Relaxed crystal structures

Ni4Pt3 (R3), relaxed in r2SCAN:
{"group": "R3", "cell": {"a": 6.931, "c": 6.494}, "sites": [["Ni", "3a", 0, 0, 0], ["Ni", "9b", 0.0463, 0.2328, 0.6748], ["Pt", "9b", 0.1426, 0.7227, 0.0058]]}

NiPt (Fm-3m), no spin, relaxed in r2SCAN:
{"group": "Fm-3m", "cell": {"a": 4.899}, "sites": [["Ni", "4a", 0, 0, 0], ["Pt", "4b", 0.5, 0.5, 0.5]]}
